Relaxed structures: Fe2CoGe

In Fe2CoGe, every Fe atom was replaced by Cr, Ni, Mo or Os. Each began in the structure of Fe2CoGe, and the atoms and the lattice relaxed within its symmetry.

Fe2CoGe (F-43m), spin-polarized, relaxed in PBEsol (GPAW):
{"group": "F-43m", "cell": {"a": 5.65}, "sites": [["Co", "4b", 0, 0, 0.5], ["Fe", "4a", 0, 0, 0], ["Fe", "4c", 0.25, 0.25, 0.25], ["Ge", "4d", 0.25, 0.25, 0.75]]}

Fe2CoGe (F-43m), spin-polarized, relaxed in LDA (VASP):
{"group": "F-43m", "cell": {"a": 5.582}, "sites": [["Co", "4b", 0, 0, 0.5], ["Fe", "4a", 0, 0, 0], ["Fe", "4c", 0.25, 0.25, 0.25], ["Ge", "4d", 0.25, 0.25, 0.75]]}

Cr2CoGe (F-43m), spin-polarized, relaxed in LDA (VASP) (doubtful):
{"group": "F-43m", "cell": {"a": 5.636}, "sites": [["Co", "4b", 0, 0, 0.5], ["Cr", "4a", 0, 0, 0], ["Cr", "4c", 0.25, 0.25, 0.25], ["Ge", "4d", 0.25, 0.25, 0.75]]}

Cr2CoGe (F-43m), spin-polarized, relaxed in r2SCAN (VASP) (doubtful):
{"group": "F-43m", "cell": {"a": 5.866}, "sites": [["Co", "4b", 0, 0, 0.5], ["Cr", "4a", 0, 0, 0], ["Cr", "4c", 0.25, 0.25, 0.25], ["Ge", "4d", 0.25, 0.25, 0.75]]}

Ni2CoGe (F-43m), unstable to distortion according to a learned potential, relaxed in LDA (VASP):
{"group": "F-43m", "cell": {"a": 5.543}, "sites": [["Co", "4b", 0, 0, 0.5], ["Ge", "4d", 0.25, 0.25, 0.75], ["Ni", "4a", 0, 0, 0], ["Ni", "4c", 0.25, 0.25, 0.25]]}

Ni2CoGe (F-43m), unstable to distortion according to a learned potential, relaxed in r2SCAN (VASP):
{"group": "F-43m", "cell": {"a": 5.599}, "sites": [["Co", "4b", 0, 0, 0.5], ["Ge", "4d", 0.25, 0.25, 0.75], ["Ni", "4a", 0, 0, 0], ["Ni", "4c", 0.25, 0.25, 0.25]]}

Mo2CoGe (F-43m), spin-polarized, relaxed in LDA (VASP):
{"group": "F-43m", "cell": {"a": 5.997}, "sites": [["Co", "4b", 0, 0, 0.5], ["Ge", "4d", 0.25, 0.25, 0.75], ["Mo", "4a", 0, 0, 0], ["Mo", "4c", 0.25, 0.25, 0.25]]}

Mo2CoGe (F-43m), spin-polarized, relaxed in r2SCAN (VASP):
{"group": "F-43m", "cell": {"a": 6.093}, "sites": [["Co", "4b", 0, 0, 0.5], ["Ge", "4d", 0.25, 0.25, 0.75], ["Mo", "4a", 0, 0, 0], ["Mo", "4c", 0.25, 0.25, 0.25]]}

Os2CoGe (F-43m), spin-polarized, unstable to distortion according to a learned potential, relaxed in LDA (VASP):
{"group": "F-43m", "cell": {"a": 5.96}, "sites": [["Co", "4b", 0, 0, 0.5], ["Ge", "4d", 0.25, 0.25, 0.75], ["Os", "4a", 0, 0, 0], ["Os", "4c", 0.25, 0.25, 0.25]]}

Os2CoGe (F-43m), spin-polarized, unstable to distortion according to a learned potential, relaxed in r2SCAN (VASP) (doubtful):
{"group": "F-43m", "cell": {"a": 6.041}, "sites": [["Co", "4b", 0, 0, 0.5], ["Ge", "4d", 0.25, 0.25, 0.75], ["Os", "4a", 0, 0, 0], ["Os", "4c", 0.25, 0.25, 0.25]]}

Mo2CoGe (F-43m), held on the lattice of Fe2CoGe, spin-polarized, relaxed in PBEsol (GPAW):
{"group": "F-43m", "cell": {"a": 5.65}, "sites": [["Co", "4b", 0, 0, 0.5], ["Ge", "4d", 0.25, 0.25, 0.75], ["Mo", "4a", 0, 0, 0], ["Mo", "4c", 0.25, 0.25, 0.25]]}

Mo2CoGe (F-43m), held on the lattice of Fe2CoGe, spin-polarized, relaxed in LDA (VASP):
{"group": "F-43m", "cell": {"a": 5.582}, "sites": [["Co", "4b", 0, 0, 0.5], ["Ge", "4d", 0.25, 0.25, 0.75], ["Mo", "4a", 0, 0, 0], ["Mo", "4c", 0.25, 0.25, 0.25]]}

Mo2CoGe (F-43m), held on the lattice of Fe2CoGe, spin-polarized, relaxed in r2SCAN (VASP):
{"group": "F-43m", "cell": {"a": 5.687}, "sites": [["Co", "4b", 0, 0, 0.5], ["Ge", "4d", 0.25, 0.25, 0.75], ["Mo", "4a", 0, 0, 0], ["Mo", "4c", 0.25, 0.25, 0.25]]}
